Relaxed point defects in Ac2AsO2 (Cmce)

Each is one defect in a periodic cell, named by the atoms that it adds and removes. Nearby atoms may have rearranged, and its site needn't be the most stable one. Unless it was free, the lattice is the bulk crystal's, which may come from another functional.

One interstitial H atom (Ac24As12HO24, charge +1), loosely relaxed in r2SCAN:
61
Lattice="7.1119 8.9276 0 7.1119 -8.9276 0 0 0 -11.7182" pbc="T T T"
O 10.67 2.976 -11.695
O 3.495 -2.957 -11.645
As 7.103 -2.128 -10.802
As 7.05 3.819 -10.684
As 7.151 -7.989 -10.64
Ac 4.863 -4.492 -10.257
Ac 9.366 -4.467 -10.303
Ac 11.964 -1.498 -10.271
Ac 4.748 1.463 -10.34
Ac 9.37 1.464 -10.249
Ac 2.136 -1.673 -10.016
O 10.663 -3.046 -8.82
O 3.562 -0.115 -8.825
O 10.682 -0.066 -8.791
O 3.566 2.896 -8.848
O 10.692 2.891 -8.77
O 3.605 -3.085 -8.72
Ac 4.9 4.447 -7.371
Ac 4.899 -1.507 -7.278
Ac 9.401 -1.491 -7.317
Ac 2.283 1.473 -7.318
Ac 12.013 1.457 -7.313
Ac 9.425 4.396 -7.239
As 7.182 6.867 -6.949
As 7.143 -5.107 -6.788
As 7.15 0.87 -6.814
O 10.729 -2.955 -5.908
O 3.576 -0.003 -5.866
O 10.713 -0.003 -5.865
O 3.62 2.984 -5.908
O 3.623 -2.983 -5.814
O 10.722 2.952 -5.817
As 7.152 5.106 -4.931
As 7.18 -6.867 -4.78
As 7.151 -0.913 -4.819
Ac 9.42 -4.385 -4.483
Ac 4.898 -4.461 -4.354
Ac 2.283 -1.462 -4.415
Ac 12.023 -1.457 -4.439
Ac 4.875 1.503 -4.419
Ac 9.413 1.485 -4.391
O 10.725 -2.888 -2.961
O 3.585 3.097 -2.994
O 3.549 -2.904 -2.889
O 3.516 0.121 -2.902
O 10.731 0.062 -2.928
O 10.668 3.042 -2.891
Ac 2.104 1.743 -1.664
Ac 4.838 -1.505 -1.471
Ac 9.388 -1.469 -1.49
Ac 4.873 4.49 -1.479
Ac 11.974 1.512 -1.427
Ac 9.365 4.469 -1.411
As 7.089 -3.891 -1.092
As 7.091 2.074 -0.98
As 7.243 8.114 -0.889
H 2.431 -0.445 -0.486
O 3.272 -0.067 -0.064
O 3.487 2.957 -0.091
O 10.694 -2.981 -0.031
O 10.662 -0.004 -0.005

One interstitial H atom (Ac24As12HO24, charge -1), loosely relaxed in r2SCAN:
61
Lattice="7.1119 8.9276 0 7.1119 -8.9276 0 0 0 -11.7182" pbc="T T T"
As 7.151 -2.105 -10.777
As 7.154 3.817 -10.689
As 7.153 -7.645 -10.277
Ac 4.896 -4.486 -10.299
Ac 9.409 -4.484 -10.299
Ac 2.232 -1.507 -10.301
Ac 12.074 -1.506 -10.302
Ac 4.846 1.461 -10.288
Ac 9.459 1.461 -10.287
H 7.153 -6.532 -9.151
O 3.572 -3.023 -8.841
O 10.735 -3.022 -8.842
O 3.546 -0.077 -8.819
O 10.761 -0.076 -8.82
O 3.565 2.905 -8.809
O 10.74 2.905 -8.809
Ac 4.838 -1.501 -7.317
Ac 9.469 -1.501 -7.317
Ac 2.243 1.47 -7.327
Ac 12.064 1.47 -7.327
Ac 4.888 4.432 -7.348
Ac 9.419 4.432 -7.346
As 7.153 6.865 -7.008
As 7.154 0.846 -6.878
As 7.153 -5.038 -6.693
O 3.595 -3.001 -5.882
O 10.713 -3.001 -5.883
O 3.533 -0.015 -5.868
O 10.774 -0.015 -5.868
O 3.607 2.961 -5.876
O 10.702 2.961 -5.876
As 7.152 5.023 -5.089
As 7.154 -0.899 -4.871
As 7.154 -6.888 -4.769
Ac 4.883 -4.458 -4.411
Ac 9.425 -4.458 -4.412
Ac 2.209 -1.505 -4.384
Ac 12.098 -1.505 -4.384
Ac 4.861 1.47 -4.432
Ac 9.447 1.469 -4.433
O 3.582 -2.934 -2.946
O 10.724 -2.934 -2.946
O 3.572 0.049 -2.937
O 10.736 0.049 -2.937
O 3.591 3.001 -2.931
O 10.717 3 -2.931
Ac 4.857 -1.485 -1.475
Ac 9.448 -1.483 -1.476
Ac 2.235 1.462 -1.487
Ac 12.072 1.462 -1.487
Ac 4.921 4.477 -1.472
Ac 9.384 4.476 -1.473
As 7.153 7.667 -1.531
As 7.155 -3.855 -1.069
As 7.153 2.066 -0.984
O 3.553 -2.978 -0.015
O 10.751 -2.977 -0.014
O 3.538 -0.015 -0.018
O 10.767 -0.014 -0.019
O 3.555 2.953 -0.027
O 10.75 2.952 -0.028

One interstitial H atom (Ac24As12HO24, atomic moments summing to 0.5 μB), loosely relaxed in r2SCAN:
61
Lattice="7.1119 8.9276 0 7.1119 -8.9276 0 0 0 -11.7182" pbc="T T T"
O 10.719 2.972 -11.698
O 3.497 -2.951 -11.645
As 7.097 -2.093 -10.912
As 7.059 3.809 -10.675
As 7.153 -7.957 -10.546
Ac 9.316 -4.468 -10.267
Ac 11.971 -1.502 -10.269
Ac 4.721 1.467 -10.334
Ac 9.418 1.472 -10.261
Ac 4.929 -4.492 -10.218
Ac 2.145 -1.68 -9.994
O 10.677 -3.041 -8.824
O 3.543 -0.099 -8.794
O 10.71 -0.05 -8.778
O 3.551 2.886 -8.825
O 10.715 2.885 -8.756
O 3.607 -3.087 -8.715
As 7.154 -4.654 -7.388
Ac 4.871 4.444 -7.366
Ac 4.914 -1.527 -7.27
Ac 9.391 -1.504 -7.322
Ac 2.218 1.492 -7.313
Ac 12.076 1.477 -7.317
Ac 9.452 4.391 -7.233
As 7.175 6.851 -6.977
As 7.142 0.856 -6.773
O 10.697 -2.973 -5.906
O 3.542 0.009 -5.866
O 10.747 0.008 -5.875
O 3.551 2.985 -5.909
O 3.643 -2.997 -5.808
O 10.787 2.953 -5.823
As 7.136 5.106 -4.954
As 7.139 -0.897 -4.759
Ac 9.342 -4.409 -4.51
As 7.13 -7.174 -4.411
Ac 4.954 -4.48 -4.368
Ac 2.269 -1.459 -4.417
Ac 12.022 -1.462 -4.444
Ac 4.834 1.501 -4.42
Ac 9.447 1.478 -4.398
O 10.683 -2.918 -2.99
O 3.532 3.095 -3.011
O 3.572 -2.932 -2.906
O 3.51 0.105 -2.895
O 10.741 0.053 -2.929
O 10.71 3.041 -2.911
Ac 2.056 1.719 -1.667
Ac 4.827 -1.51 -1.474
Ac 9.394 -1.471 -1.499
Ac 12.036 1.498 -1.45
Ac 4.825 4.473 -1.48
Ac 9.41 4.452 -1.4
As 7.094 -3.898 -1.137
As 7.086 2.097 -0.983
As 7.255 8.103 -0.747
H 2.419 -0.434 -0.431
O 3.473 2.962 -0.079
O 10.696 -2.969 -0.041
O 3.284 -0.072 -0.041
O 10.679 -0.012 -0.006
